Relaxed surfaces of TaW7 (Im-3m)

Miller indices refer to the conventional cell with roughly a = 6.4 Å. A slab's termination, or an adsorbate's site, needn't be the most stable one. Unless it was free, the lattice is the bulk crystal's, which may come from another functional.

A (110) slab with S added as an adsorbate (1 S, 4 Ta and 28 W atoms), relaxed in RPBE with the first 16 atoms held:
33
Lattice="3.706 5.2411 0 -7.412 5.2411 0 0 0 21.7084" pbc="T T F"
W -1.859 1.314 6.289
W 0.916 1.295 6.259
W -5.553 3.927 6.289
W -2.769 3.946 6.259
W 0.006 3.927 6.289
W 2.79 3.946 6.259
W -0.937 6.536 6.259
W -3.712 6.555 6.289
W 0 0 8.469
Ta -3.706 2.621 8.469
W -0.927 2.621 8.469
Ta 1.853 2.621 8.469
W -4.633 5.241 8.469
W -1.853 5.241 8.469
W 0.927 5.241 8.469
W -2.78 7.862 8.469
W -0.008 3.936 10.704
W -1.844 1.304 10.766
W 0.918 1.308 10.762
W -5.567 3.936 10.764
W -2.775 3.921 10.765
W 2.779 3.94 10.762
W -3.694 6.543 10.752
W -0.916 6.55 10.765
W -0.864 2.68 12.941
W -4.638 5.233 12.914
W 0.892 5.163 12.941
W -5.551 7.856 12.916
W -2.773 7.869 12.914
W -3.714 2.626 12.987
Ta -1.867 5.251 13.007
Ta -0.005 0.004 13.091
S -2.035 1.439 14.658

A (110) slab with S added as an adsorbate (1 S, 4 Ta and 28 W atoms), relaxed in RPBE with the first 16 atoms held:
33
Lattice="3.706 5.2411 0 -7.412 5.2411 0 0 0 21.7084" pbc="T T F"
Ta 0 0 6.192
Ta -1.853 5.241 6.192
W -3.706 2.621 6.293
W -0.927 2.621 6.301
W 1.853 2.621 6.293
W -4.633 5.241 6.301
W 0.927 5.241 6.301
W -2.78 7.862 6.301
W -1.853 1.31 8.469
W 0.927 1.31 8.469
W -5.559 3.931 8.469
W -2.78 3.931 8.469
W 0 3.931 8.469
W 2.78 3.931 8.469
W -3.706 6.551 8.469
W -0.927 6.551 8.469
W 0 0 10.691
Ta -3.706 2.621 10.742
W -0.921 2.623 10.77
Ta 1.853 2.621 10.754
W -4.633 5.247 10.77
W -1.853 5.241 10.766
W 0.926 5.235 10.77
W -2.785 7.86 10.77
W -1.87 1.322 12.921
W -5.542 3.919 12.921
W 0.863 1.222 12.965
W 0.008 3.925 12.995
W -2.766 3.95 12.959
W 2.841 4.02 12.965
W -0.94 6.532 12.959
W -3.714 6.557 12.995
S -5.555 7.859 14.661

A (110) slab with S added as an adsorbate (1 S, 4 Ta and 28 W atoms), relaxed in RPBE with the first 16 atoms held:
33
Lattice="3.706 5.2411 0 -7.412 5.2411 0 0 0 21.7084" pbc="T T F"
Ta 0 0 6.192
Ta -1.853 5.241 6.192
W -3.706 2.621 6.293
W -0.927 2.621 6.301
W 1.853 2.621 6.293
W -4.633 5.241 6.301
W 0.927 5.241 6.301
W -2.78 7.862 6.301
W -1.853 1.31 8.469
W 0.927 1.31 8.469
W -5.559 3.931 8.469
W -2.78 3.931 8.469
W 0 3.931 8.469
W 2.78 3.931 8.469
W -3.706 6.551 8.469
W -0.927 6.551 8.469
W 0.927 5.241 10.696
W -0.004 0.006 10.771
Ta -3.698 2.626 10.759
W -0.927 2.621 10.765
Ta 1.845 2.615 10.759
W -4.633 5.241 10.765
W -1.849 5.235 10.771
W -2.78 7.862 10.755
W -5.548 3.933 12.926
W 0.058 4.004 12.943
W -3.717 6.549 12.926
W -0.943 6.544 12.949
W 1.795 6.479 12.943
W -4.616 9.179 12.949
W -2.775 3.945 13.028
W -6.49 6.537 13.028
S -0.927 2.621 14.661

A (110) slab with H added as an adsorbate (1 H, 2 Ta and 14 W atoms), relaxed in r2SCAN with the first 8 atoms held:
17
Lattice="5.5092 0 0 -1.8364 5.1941 0 0 0 21.6473" pbc="T T F"
W 0.908 1.284 6.256
W 3.667 1.303 6.288
W 0.006 3.892 6.288
W 2.765 3.91 6.256
W 0 0 8.449
W 2.755 0 8.449
W -0.918 2.597 8.449
Ta 1.836 2.597 8.449
W 0.922 1.295 10.706
W 3.682 1.29 10.714
W -0.006 3.903 10.716
W 2.756 3.894 10.712
W 2.755 0.011 12.869
W -0.906 2.589 12.851
W 1.855 2.564 12.876
Ta 0.025 0.002 12.972
H 2.123 4.224 13.974

A (110) slab with H added as an adsorbate (1 H, 2 Ta and 14 W atoms), relaxed in r2SCAN with the first 8 atoms held:
17
Lattice="5.5092 0 0 -1.8364 5.1941 0 0 0 21.6473" pbc="T T F"
W 0.908 1.284 6.256
W 3.667 1.303 6.288
W 0.006 3.892 6.288
W 2.765 3.91 6.256
W 0 0 8.449
W 2.755 0 8.449
W -0.918 2.597 8.449
Ta 1.836 2.597 8.449
W 0.917 1.3 10.712
W 3.679 1.294 10.708
W -0.012 3.904 10.713
W 2.753 3.896 10.712
W 2.748 0.026 12.875
W 1.853 2.585 12.868
W 4.564 2.594 12.875
Ta 5.498 0.008 12.959
H 0.518 3.529 13.898

A (110) slab with H added as an adsorbate (1 H, 2 Ta and 14 W atoms), relaxed in r2SCAN with the first 8 atoms held:
17
Lattice="5.5092 0 0 -1.8364 5.1941 0 0 0 21.6473" pbc="T T F"
W 0.908 1.284 6.256
W 3.667 1.303 6.288
W 0.006 3.892 6.288
W 2.765 3.91 6.256
W 0 0 8.449
W 2.755 0 8.449
W -0.918 2.597 8.449
Ta 1.836 2.597 8.449
W 0.916 1.299 10.712
W 3.68 1.293 10.712
W -0.01 3.902 10.706
W 2.754 3.897 10.712
W -0.915 2.617 12.879
W 1.823 2.606 12.857
W 0.901 5.185 12.879
Ta -1.827 5.188 12.966
H 4.069 1.019 13.935

A (110) slab with S added as an adsorbate (1 S, 2 Ta and 14 W atoms), relaxed in r2SCAN with the first 8 atoms held:
17
Lattice="5.5092 0 0 -1.8364 5.1941 0 0 0 21.6473" pbc="T T F"
W 0.908 1.284 6.256
W 3.667 1.303 6.288
W 0.006 3.892 6.288
W 2.765 3.91 6.256
W 0 0 8.449
W 2.755 0 8.449
W -0.918 2.597 8.449
Ta 1.836 2.597 8.449
W 0.92 1.298 10.731
W 3.68 1.294 10.711
W -0.006 3.9 10.666
W 2.756 3.894 10.731
W 1.837 2.596 12.905
W -0.857 2.663 12.881
W 0.877 5.114 12.881
Ta 5.486 0.016 12.988
S 3.545 1.389 14.57

A (110) slab with S added as an adsorbate (1 S, 2 Ta and 14 W atoms), relaxed in r2SCAN with the first 8 atoms held:
17
Lattice="5.5092 0 0 -1.8364 5.1941 0 0 0 21.6473" pbc="T T F"
Ta 0 0 6.19
W 2.755 0 6.298
W -0.918 2.597 6.298
W 1.836 2.597 6.291
W 0.918 1.299 8.449
W 3.673 1.299 8.449
W 0 3.896 8.449
W 2.755 3.896 8.449
W 0 0 10.661
W 2.754 0 10.734
W -0.919 2.597 10.734
Ta 1.836 2.597 10.708
W 0.855 1.211 12.907
W 3.66 1.308 12.907
W 0.012 3.887 12.907
W 2.816 3.984 12.907
S 1.839 2.595 14.572

A (110) slab with S added as an adsorbate (1 S, 2 Ta and 14 W atoms), relaxed in r2SCAN with the first 8 atoms held:
17
Lattice="5.5092 0 0 -1.8364 5.1941 0 0 0 21.6473" pbc="T T F"
Ta 0 0 6.19
W 2.755 0 6.298
W -0.918 2.597 6.298
W 1.836 2.597 6.291
W 0.918 1.299 8.449
W 3.673 1.299 8.449
W 0 3.896 8.449
W 2.755 3.896 8.449
W 0.001 0 10.741
W 2.755 0.001 10.716
W -0.917 2.597 10.661
Ta 1.837 2.598 10.727
W 0.912 1.29 12.933
W 3.725 1.384 12.881
W -0.052 3.818 12.882
W 2.76 3.911 12.932
S 2.743 0.013 14.565

A (110) slab with N added as an adsorbate (1 N, 2 Ta and 14 W atoms), relaxed in r2SCAN with the first 8 atoms held:
17
Lattice="5.5092 0 0 -1.8364 5.1941 0 0 0 21.6473" pbc="T T F"
W 0.908 1.284 6.256
W 3.667 1.303 6.288
W 0.006 3.892 6.288
W 2.765 3.91 6.256
W 0 0 8.449
W 2.755 0 8.449
W -0.918 2.597 8.449
Ta 1.836 2.597 8.449
W 0.916 1.3 10.737
W 3.676 1.296 10.668
W -0.01 3.902 10.7
W 2.753 3.897 10.737
W 2.774 0.042 12.905
W 1.813 2.614 12.897
W 4.558 2.565 12.905
Ta -1.809 5.174 12.994
N 0.032 3.873 13.978

A (110) slab with N added as an adsorbate (1 N, 2 Ta and 14 W atoms), relaxed in r2SCAN with the first 8 atoms held:
17
Lattice="5.5092 0 0 -1.8364 5.1941 0 0 0 21.6473" pbc="T T F"
W 0.908 1.284 6.256
W 3.667 1.303 6.288
W 0.006 3.892 6.288
W 2.765 3.91 6.256
W 0 0 8.449
W 2.755 0 8.449
W -0.918 2.597 8.449
Ta 1.836 2.597 8.449
W 0.924 1.305 10.697
W 3.683 1.302 10.738
W 0.001 3.905 10.737
W 2.764 3.907 10.666
W 2.712 0.008 12.905
W -0.892 2.557 12.906
W 1.865 2.636 12.9
Ta 3.64 5.144 12.964
N 0.953 1.356 14.014

A (110) slab with O added as an adsorbate (1 O, 2 Ta and 14 W atoms), relaxed in r2SCAN with the first 8 atoms held:
17
Lattice="5.5092 0 0 -1.8364 5.1941 0 0 0 21.6473" pbc="T T F"
W 0.908 1.284 6.256
W 3.667 1.303 6.288
W 0.006 3.892 6.288
W 2.765 3.91 6.256
W 0 0 8.449
W 2.755 0 8.449
W -0.918 2.597 8.449
Ta 1.836 2.597 8.449
W 0.924 1.305 10.721
W 3.684 1.298 10.727
W -0.01 3.893 10.724
W 2.77 3.899 10.685
W 0.988 5.131 12.8
W 1.841 2.605 12.935
W 4.531 2.599 12.896
Ta 0.013 0.002 13.02
O 0.487 1.659 14.113

A (110) slab with O added as an adsorbate (1 O, 2 Ta and 14 W atoms), relaxed in r2SCAN with the first 8 atoms held:
17
Lattice="5.5092 0 0 -1.8364 5.1941 0 0 0 21.6473" pbc="T T F"
W 0.908 1.284 6.256
W 3.667 1.303 6.288
W 0.006 3.892 6.288
W 2.765 3.91 6.256
W 0 0 8.449
W 2.755 0 8.449
W -0.918 2.597 8.449
Ta 1.836 2.597 8.449
W 0.91 1.288 10.673
W 3.677 1.296 10.734
W -0.003 3.899 10.734
W 2.75 3.89 10.712
W 2.731 0.053 12.871
W -0.86 2.593 12.871
W 1.816 2.569 12.926
Ta 0.016 0.022 12.988
O 2.726 3.855 14.115

A (110) slab with O added as an adsorbate (1 O, 2 Ta and 14 W atoms), relaxed in r2SCAN with the first 8 atoms held:
17
Lattice="5.5092 0 0 -1.8364 5.1941 0 0 0 21.6473" pbc="T T F"
W 0.908 1.284 6.256
W 3.667 1.303 6.288
W 0.006 3.892 6.288
W 2.765 3.91 6.256
W 0 0 8.449
W 2.755 0 8.449
W -0.918 2.597 8.449
Ta 1.836 2.597 8.449
W 0.916 1.292 10.723
W 3.681 1.292 10.723
W -0.017 3.908 10.687
W 2.76 3.9 10.723
W 1.752 2.657 12.811
W -0.91 2.591 12.934
W 0.927 5.188 12.934
Ta -1.789 5.16 12.993
O 4.078 1.012 14.104

A (110) slab (2 Ta and 14 W atoms), relaxed in r2SCAN with the first 8 atoms held:
16
Lattice="5.5092 0 0 -1.8364 5.1941 0 0 0 21.6473" pbc="T T F"
W 0.908 1.284 6.256
W 3.667 1.303 6.288
W 0.006 3.892 6.288
W 2.765 3.91 6.256
W 0 0 8.449
W 2.755 0 8.449
W -0.918 2.597 8.449
Ta 1.836 2.597 8.449
W 0.918 1.299 10.712
W 3.683 1.291 10.719
W -0.011 3.903 10.719
W 2.755 3.896 10.712
W 2.755 0 12.866
W -0.918 2.597 12.866
W 1.836 2.597 12.868
Ta 0 0 12.974

A (110) slab with H added as an adsorbate (1 H, 4 Ta and 28 W atoms), relaxed in r2SCAN with the first 16 atoms held:
33
Lattice="3.6728 5.1941 0 -7.3456 5.1941 0 0 0 21.6473" pbc="T T F"
W -1.842 1.303 6.288
W 0.908 1.284 6.256
W -5.503 3.892 6.288
W -2.744 3.91 6.256
W 0.006 3.892 6.288
W 2.765 3.91 6.256
W -3.679 6.497 6.288
W -0.929 6.478 6.256
W 0 0 8.449
Ta -3.673 2.597 8.449
W -0.918 2.597 8.449
Ta 1.836 2.597 8.449
W -4.591 5.194 8.449
W -1.836 5.194 8.449
W 0.918 5.194 8.449
W -2.755 7.791 8.449
W -1.825 1.29 10.718
W 0.915 1.298 10.706
W -5.519 3.905 10.719
W -2.753 3.895 10.714
W -0.005 3.901 10.719
W 2.756 3.897 10.706
W -3.666 6.485 10.717
W -0.911 6.487 10.708
W -0.886 2.586 12.863
W -4.597 5.203 12.872
W 0.922 5.198 12.87
W -5.502 7.783 12.865
W -2.768 7.795 12.856
W 0.013 7.76 12.882
Ta -1.82 5.203 12.984
Ta -3.667 10.381 12.979
H -3.396 4.226 13.989

A (110) slab with H added as an adsorbate (1 H, 4 Ta and 28 W atoms), relaxed in r2SCAN with the first 16 atoms held:
33
Lattice="3.6728 5.1941 0 -7.3456 5.1941 0 0 0 21.6473" pbc="T T F"
W -1.842 1.303 6.288
W 0.908 1.284 6.256
W -5.503 3.892 6.288
W -2.744 3.91 6.256
W 0.006 3.892 6.288
W 2.765 3.91 6.256
W -3.679 6.497 6.288
W -0.929 6.478 6.256
W 0 0 8.449
Ta -3.673 2.597 8.449
W -0.918 2.597 8.449
Ta 1.836 2.597 8.449
W -4.591 5.194 8.449
W -1.836 5.194 8.449
W 0.918 5.194 8.449
W -2.755 7.791 8.449
W -1.825 1.29 10.718
W -5.52 3.903 10.715
W -2.756 3.897 10.711
W -0.005 3.899 10.712
W -6.426 6.49 10.71
W -3.664 6.487 10.715
W -0.92 6.494 10.711
W -4.588 9.089 10.71
W -3.694 2.612 12.866
W -0.894 2.602 12.876
W -4.586 5.196 12.871
W 0.922 5.17 12.876
W -5.508 7.79 12.867
W -2.755 7.786 12.871
Ta -7.322 5.178 12.977
Ta -1.847 5.202 12.969
H -2.362 1.67 13.908

A (110) slab with H added as an adsorbate (1 H, 4 Ta and 28 W atoms), relaxed in r2SCAN with the first 16 atoms held:
33
Lattice="3.6728 5.1941 0 -7.3456 5.1941 0 0 0 21.6473" pbc="T T F"
Ta 0 0 6.19
Ta -1.836 5.194 6.19
W -3.673 2.597 6.291
W -0.918 2.597 6.298
W 1.836 2.597 6.291
W -4.591 5.194 6.298
W 0.918 5.194 6.298
W -2.755 7.791 6.298
W -1.836 1.299 8.449
W 0.918 1.299 8.449
W -5.509 3.896 8.449
W -2.755 3.896 8.449
W 0 3.896 8.449
W 2.755 3.896 8.449
W -3.673 6.493 8.449
W -0.918 6.493 8.449
Ta -3.671 2.596 10.701
W -0.92 2.6 10.718
W -7.339 5.19 10.715
W -4.589 5.19 10.717
W -1.838 5.195 10.709
W 0.915 5.195 10.718
Ta -5.506 7.789 10.708
W -2.75 7.79 10.717
W -1.855 1.312 12.871
W -5.502 3.89 12.877
W -2.739 3.903 12.91
W -0.01 3.903 12.878
W -6.436 6.455 12.92
W -3.65 6.477 12.869
W -0.92 6.475 12.91
W -4.559 9.111 12.92
H 1.299 2.977 13.932

A (110) slab with S added as an adsorbate (1 S, 4 Ta and 28 W atoms), relaxed in r2SCAN with the first 16 atoms held:
33
Lattice="3.6728 5.1941 0 -7.3456 5.1941 0 0 0 21.6473" pbc="T T F"
W -1.842 1.303 6.288
W 0.908 1.284 6.256
W -5.503 3.892 6.288
W -2.744 3.91 6.256
W 0.006 3.892 6.288
W 2.765 3.91 6.256
W -3.679 6.497 6.288
W -0.929 6.478 6.256
W 0 0 8.449
Ta -3.673 2.597 8.449
W -0.918 2.597 8.449
Ta 1.836 2.597 8.449
W -4.591 5.194 8.449
W -1.836 5.194 8.449
W 0.918 5.194 8.449
W -2.755 7.791 8.449
W -1.827 1.292 10.724
W 0.91 1.297 10.721
W -5.517 3.901 10.724
W -2.751 3.886 10.724
W -0.009 3.902 10.667
W 2.754 3.904 10.721
W -3.661 6.484 10.711
W -0.908 6.493 10.724
W -3.68 2.602 12.931
W -0.859 2.659 12.884
W 0.879 5.118 12.884
W -4.595 5.184 12.858
Ta -1.852 5.205 12.949
W -5.5 7.785 12.855
W -2.747 7.798 12.858
Ta -0.011 0.007 13.036
S -1.971 1.393 14.582

A (110) slab with S added as an adsorbate (1 S, 4 Ta and 28 W atoms), relaxed in r2SCAN with the first 16 atoms held:
33
Lattice="3.6728 5.1941 0 -7.3456 5.1941 0 0 0 21.6473" pbc="T T F"
Ta 0 0 6.19
Ta -1.836 5.194 6.19
W -3.673 2.597 6.291
W -0.918 2.597 6.298
W 1.836 2.597 6.291
W -4.591 5.194 6.298
W 0.918 5.194 6.298
W -2.755 7.791 6.298
W -1.836 1.299 8.449
W 0.918 1.299 8.449
W -5.509 3.896 8.449
W -2.755 3.896 8.449
W 0 3.896 8.449
W 2.755 3.896 8.449
W -3.673 6.493 8.449
W -0.918 6.493 8.449
W 0 0 10.654
Ta -3.673 2.597 10.7
W -0.913 2.6 10.729
Ta 1.836 2.597 10.714
W -4.59 5.2 10.729
W -1.836 5.194 10.724
W 0.917 5.188 10.729
W -2.76 7.788 10.729
W 0.857 1.214 12.909
W -1.852 1.309 12.862
W -5.495 3.885 12.861
W -2.741 3.915 12.899
W 0.007 3.89 12.938
W 2.814 3.981 12.909
W -3.681 6.498 12.939
W -0.933 6.473 12.899
S -5.507 7.789 14.588

A (110) slab with S added as an adsorbate (1 S, 4 Ta and 28 W atoms), relaxed in r2SCAN with the first 16 atoms held:
33
Lattice="3.6728 5.1941 0 -7.3456 5.1941 0 0 0 21.6473" pbc="T T F"
Ta 0 0 6.19
Ta -1.836 5.194 6.19
W -3.673 2.597 6.291
W -0.918 2.597 6.298
W 1.836 2.597 6.291
W -4.591 5.194 6.298
W 0.918 5.194 6.298
W -2.755 7.791 6.298
W -1.836 1.299 8.449
W 0.918 1.299 8.449
W -5.509 3.896 8.449
W -2.755 3.896 8.449
W 0 3.896 8.449
W 2.755 3.896 8.449
W -3.673 6.493 8.449
W -0.918 6.493 8.449
W -0.004 0.007 10.729
Ta -3.665 2.603 10.718
W -0.918 2.597 10.724
Ta 1.828 2.591 10.718
W -4.591 5.194 10.723
W -1.833 5.188 10.729
W 0.918 5.194 10.659
W -2.755 7.791 10.714
W -5.498 3.898 12.865
W 0.057 3.967 12.885
W 1.779 6.421 12.885
W -3.684 6.49 12.865
W -0.934 6.485 12.89
W -4.575 9.097 12.89
W -2.748 3.908 12.971
W -6.434 6.48 12.971
S -0.918 2.597 14.583

A (110) slab with N added as an adsorbate (1 N, 4 Ta and 28 W atoms), relaxed in r2SCAN with the first 16 atoms held:
33
Lattice="3.6728 5.1941 0 -7.3456 5.1941 0 0 0 21.6473" pbc="T T F"
W -1.842 1.303 6.288
W 0.908 1.284 6.256
W -5.503 3.892 6.288
W -2.744 3.91 6.256
W 0.006 3.892 6.288
W 2.765 3.91 6.256
W -3.679 6.497 6.288
W -0.929 6.478 6.256
W 0 0 8.449
Ta -3.673 2.597 8.449
W -0.918 2.597 8.449
Ta 1.836 2.597 8.449
W -4.591 5.194 8.449
W -1.836 5.194 8.449
W 0.918 5.194 8.449
W -2.755 7.791 8.449
W -1.827 1.292 10.699
W 0.916 1.296 10.724
W -5.517 3.901 10.73
W -2.752 3.891 10.724
W -0.01 3.903 10.656
W 2.756 3.899 10.724
W -3.66 6.483 10.717
W -0.913 6.492 10.724
W -5.498 7.783 12.849
W -3.682 2.604 12.919
W -0.901 2.615 12.887
W -4.598 5.168 12.875
W 0.907 5.172 12.887
W -2.732 7.807 12.875
Ta -0.006 0.004 13.036
Ta -1.853 5.206 12.964
N -1.809 1.279 13.983

A (110) slab with N added as an adsorbate (1 N, 4 Ta and 28 W atoms), relaxed in r2SCAN with the first 16 atoms held:
33
Lattice="3.6728 5.1941 0 -7.3456 5.1941 0 0 0 21.6473" pbc="T T F"
Ta 0 0 6.19
Ta -1.836 5.194 6.19
W -3.673 2.597 6.291
W -0.918 2.597 6.298
W 1.836 2.597 6.291
W -4.591 5.194 6.298
W 0.918 5.194 6.298
W -2.755 7.791 6.298
W -1.836 1.299 8.449
W 0.918 1.299 8.449
W -5.509 3.896 8.449
W -2.755 3.896 8.449
W 0 3.896 8.449
W 2.755 3.896 8.449
W -3.673 6.493 8.449
W -0.918 6.493 8.449
W 0 0 10.653
Ta -3.673 2.597 10.705
W -0.916 2.596 10.731
Ta 1.837 2.597 10.696
W -4.593 5.196 10.731
W -1.836 5.194 10.722
W 0.92 5.193 10.731
W -2.757 7.793 10.731
W -1.845 1.304 12.87
W 0.901 1.274 12.922
W -5.501 3.89 12.87
W -2.732 3.927 12.904
W -0.012 3.904 12.926
W 2.772 3.921 12.923
W -3.661 6.484 12.926
W -0.941 6.461 12.903
N 1.837 2.597 14.009

A (110) slab with N added as an adsorbate (1 N, 4 Ta and 28 W atoms), relaxed in r2SCAN with the first 16 atoms held:
33
Lattice="3.6728 5.1941 0 -7.3456 5.1941 0 0 0 21.6473" pbc="T T F"
W -1.842 1.303 6.288
W 0.908 1.284 6.256
W -5.503 3.892 6.288
W -2.744 3.91 6.256
W 0.006 3.892 6.288
W 2.765 3.91 6.256
W -3.679 6.497 6.288
W -0.929 6.478 6.256
W 0 0 8.449
Ta -3.673 2.597 8.449
W -0.918 2.597 8.449
Ta 1.836 2.597 8.449
W -4.591 5.194 8.449
W -1.836 5.194 8.449
W 0.918 5.194 8.449
W -2.755 7.791 8.449
W -1.831 1.299 10.724
W 0.922 1.305 10.71
W -2.751 3.901 10.71
W -0.008 3.903 10.724
W -3.67 6.495 10.73
W -0.927 6.496 10.703
W -4.578 9.094 10.669
W -1.85 9.095 10.723
W 0.907 5.203 12.819
W -3.691 2.628 12.867
W -0.975 2.602 12.935
W 1.819 2.614 12.921
W -4.548 5.14 12.882
W -2.754 7.774 12.884
Ta -1.854 5.202 12.979
Ta 3.66 5.188 12.984
N 0.539 1.651 14.028

A (110) slab with O added as an adsorbate (1 O, 4 Ta and 28 W atoms), relaxed in r2SCAN with the first 16 atoms held:
33
Lattice="3.6728 5.1941 0 -7.3456 5.1941 0 0 0 21.6473" pbc="T T F"
W -1.842 1.303 6.288
W 0.908 1.284 6.256
W -5.503 3.892 6.288
W -2.744 3.91 6.256
W 0.006 3.892 6.288
W 2.765 3.91 6.256
W -3.679 6.497 6.288
W -0.929 6.478 6.256
W 0 0 8.449
Ta -3.673 2.597 8.449
W -0.918 2.597 8.449
Ta 1.836 2.597 8.449
W -4.591 5.194 8.449
W -1.836 5.194 8.449
W 0.918 5.194 8.449
W -2.755 7.791 8.449
W 0.922 1.303 10.726
W -5.52 3.906 10.722
W -2.75 3.902 10.699
W -0.004 3.904 10.723
W 2.747 3.908 10.696
W -3.664 6.488 10.724
W -0.916 6.491 10.702
W 1.843 6.478 10.722
W -1.002 2.637 12.845
W -2.744 7.793 12.825
W -3.669 2.606 12.857
W 1.829 2.613 12.92
W -4.568 5.155 12.894
W 0.916 5.176 12.878
Ta 0.002 0.006 13.018
Ta -1.842 5.204 12.979
O -5.882 6.163 14.107

A (110) slab with O added as an adsorbate (1 O, 4 Ta and 28 W atoms), relaxed in r2SCAN with the first 16 atoms held:
33
Lattice="3.6728 5.1941 0 -7.3456 5.1941 0 0 0 21.6473" pbc="T T F"
Ta 0 0 6.19
Ta -1.836 5.194 6.19
W -3.673 2.597 6.291
W -0.918 2.597 6.298
W 1.836 2.597 6.291
W -4.591 5.194 6.298
W 0.918 5.194 6.298
W -2.755 7.791 6.298
W -1.836 1.299 8.449
W 0.918 1.299 8.449
W -5.509 3.896 8.449
W -2.755 3.896 8.449
W 0 3.896 8.449
W 2.755 3.896 8.449
W -3.673 6.493 8.449
W -0.918 6.493 8.449
Ta -3.672 2.597 10.699
W -0.916 2.594 10.723
W -7.335 5.186 10.697
W -4.597 5.189 10.723
W -1.835 5.193 10.699
W 0.922 5.193 10.723
Ta -5.507 7.789 10.722
W -2.752 7.799 10.723
W -1.845 1.305 12.843
W -5.518 3.902 12.887
W -2.735 3.899 12.906
W -0.04 3.924 12.901
W -3.591 6.435 12.85
W -0.915 6.473 12.906
W -6.423 6.478 12.954
W -4.576 9.091 12.954
O 1.32 2.962 14.088

A (110) slab with Ta3W beyond the crystal's formula (5 Ta and 15 W atoms), relaxed in r2SCAN:
20
Lattice="5.5092 0 0 -1.8364 5.1941 0 0 0 23.8964" pbc="T T F"
Ta 0 0 7.426
Ta 1.836 2.597 7.419
W 2.755 0 7.539
W -0.918 2.597 7.539
W 0.914 1.293 9.705
W 3.672 1.299 9.688
W 0.001 3.895 9.688
W 2.759 3.902 9.705
W 0 0 11.948
W 2.755 0 11.948
W -0.918 2.597 11.948
Ta 1.836 2.597 11.948
W 0.914 1.293 14.192
W 3.672 1.299 14.208
W 0.001 3.895 14.208
W 2.759 3.902 14.192
W 2.755 0 16.358
W -0.918 2.597 16.358
Ta 0 0 16.47
Ta 1.836 2.597 16.477

A (110) slab with Ta6W6 beyond the crystal's formula (7 Ta and 13 W atoms), relaxed in r2SCAN:
20
Lattice="5.5092 0 0 -1.8364 5.1941 0 0 0 23.8964" pbc="T T F"
Ta 0 0 7.444
Ta 2.755 0 7.428
Ta 1.836 2.597 7.436
W -0.918 2.597 7.539
W 0.926 1.284 9.701
W 3.672 1.303 9.704
W 0.001 3.891 9.704
W 2.746 3.91 9.701
W 0 0 11.948
W 2.755 0 11.948
W -0.918 2.597 11.948
Ta 1.836 2.597 11.948
W 0.926 1.284 14.196
W 3.672 1.303 14.193
W 0.001 3.891 14.193
W 2.746 3.91 14.196
W -0.918 2.597 16.358
Ta 0 0 16.453
Ta 2.755 0 16.468
Ta 1.836 2.597 16.461

A (110) slab with Ta8 beyond the crystal's formula (12 Ta and 28 W atoms), relaxed in r2SCAN:
40
Lattice="5.5092 0 0 -1.8364 10.3882 0 0 0 23.8964" pbc="T T F"
Ta 0.912 2.599 7.422
Ta 3.667 2.643 7.425
Ta 1.83 5.239 7.437
Ta -1.825 10.338 7.435
Ta 0.927 10.346 7.423
W 4.582 5.24 7.539
W -0.002 7.757 7.541
W 2.753 7.788 7.542
W 1.84 1.299 9.699
W 4.596 1.292 9.684
W -0.009 3.904 9.7
W 2.735 3.904 9.698
W 0.919 6.491 9.706
W 3.663 6.489 9.71
W -0.905 9.091 9.693
W 1.849 9.085 9.707
W 2.751 0.005 11.946
W 5.506 0.006 11.944
W 0.918 2.597 11.948
Ta 3.673 2.597 11.948
Ta 0 7.791 11.948
W 2.755 7.791 11.948
W -0.915 5.189 11.951
W 1.84 5.188 11.952
W 1.846 1.29 14.197
W 4.611 1.29 14.199
W -0.004 3.895 14.198
W 2.75 3.902 14.213
W 0.905 6.491 14.203
W 3.66 6.497 14.189
W -0.919 9.091 14.19
W 1.846 9.094 14.186
W 0.002 7.825 16.356
W 2.756 7.794 16.354
W 0.927 10.343 16.358
Ta 0.924 2.595 16.475
Ta 3.679 2.551 16.472
Ta 1.825 5.244 16.462
Ta 4.582 5.236 16.473
Ta 3.679 10.344 16.46

A (110) slab with TaW3 beyond the crystal's formula (3 Ta and 17 W atoms), relaxed in r2SCAN:
20
Lattice="5.5092 0 0 -1.8364 5.1941 0 0 0 23.8964" pbc="T T F"
Ta 0 0 7.427
W 2.755 0 7.532
W -0.918 2.597 7.532
W 1.836 2.597 7.536
W 0.916 1.295 9.693
W 3.681 1.293 9.69
W -0.008 3.901 9.69
W 2.757 3.899 9.693
W 0 0 11.948
W 2.755 0 11.948
W -0.918 2.597 11.948
Ta 1.836 2.597 11.948
W 0.916 1.295 14.204
W 3.681 1.293 14.206
W -0.008 3.901 14.206
W 2.757 3.899 14.204
W 2.755 0 16.365
W -0.918 2.597 16.365
W 1.836 2.597 16.361
Ta 0 0 16.469

A (110) slab with W8 beyond the crystal's formula (4 Ta and 36 W atoms), relaxed in r2SCAN:
40
Lattice="5.5092 0 0 -1.8364 10.3882 0 0 0 23.8964" pbc="T T F"
Ta 1.836 5.194 7.422
W 0 0 7.547
W 2.755 0 7.54
W 0.916 2.56 7.533
W 3.669 2.597 7.534
W -0.918 5.194 7.53
W 0.004 7.791 7.534
W 2.756 7.829 7.533
W 1.839 1.298 9.702
W 4.595 1.29 9.69
W 0.009 3.899 9.685
W 2.754 3.894 9.686
W 0.919 6.494 9.686
W 3.663 6.489 9.685
W -0.922 9.099 9.69
W 1.834 9.09 9.702
W 0 0 11.95
W 0.918 2.597 11.948
Ta 3.673 2.597 11.948
W -0.918 5.194 11.943
W 1.836 5.194 11.947
Ta 0 7.791 11.948
W 2.755 7.791 11.948
W 2.755 0 11.953
W 1.827 1.295 14.211
W 4.592 1.3 14.211
W -0.003 3.896 14.195
W 2.75 3.904 14.206
W 0.922 6.484 14.206
W 3.676 6.492 14.195
W -0.919 9.088 14.211
W 1.846 9.093 14.211
W 1.836 5.194 16.349
W 2.755 0 16.366
W 0.92 2.635 16.364
W 3.677 2.597 16.362
W -0.918 5.194 16.357
W -0.004 7.792 16.362
W 2.753 7.754 16.364
Ta 0 0 16.475

A (110) slab with Ta4 beyond the crystal's formula (6 Ta and 14 W atoms), relaxed in r2SCAN:
20
Lattice="5.5092 0 0 -1.8364 5.1941 0 0 0 23.8964" pbc="T T F"
Ta 3.663 1.306 7.417
Ta 0.01 3.888 7.417
W 0.902 1.276 7.501
W 2.771 3.919 7.501
W 0 0 9.682
W 2.755 0 9.717
W -0.918 2.597 9.717
Ta 1.836 2.597 9.69
W 0.918 1.299 11.948
W 3.673 1.299 11.948
W 0 3.896 11.948
W 2.755 3.896 11.948
Ta 0 0 14.206
W 2.755 0 14.18
W -0.918 2.597 14.18
W 1.836 2.597 14.215
W 0.934 1.321 16.395
W 2.738 3.873 16.395
Ta 3.683 1.291 16.479
Ta -0.01 3.903 16.479
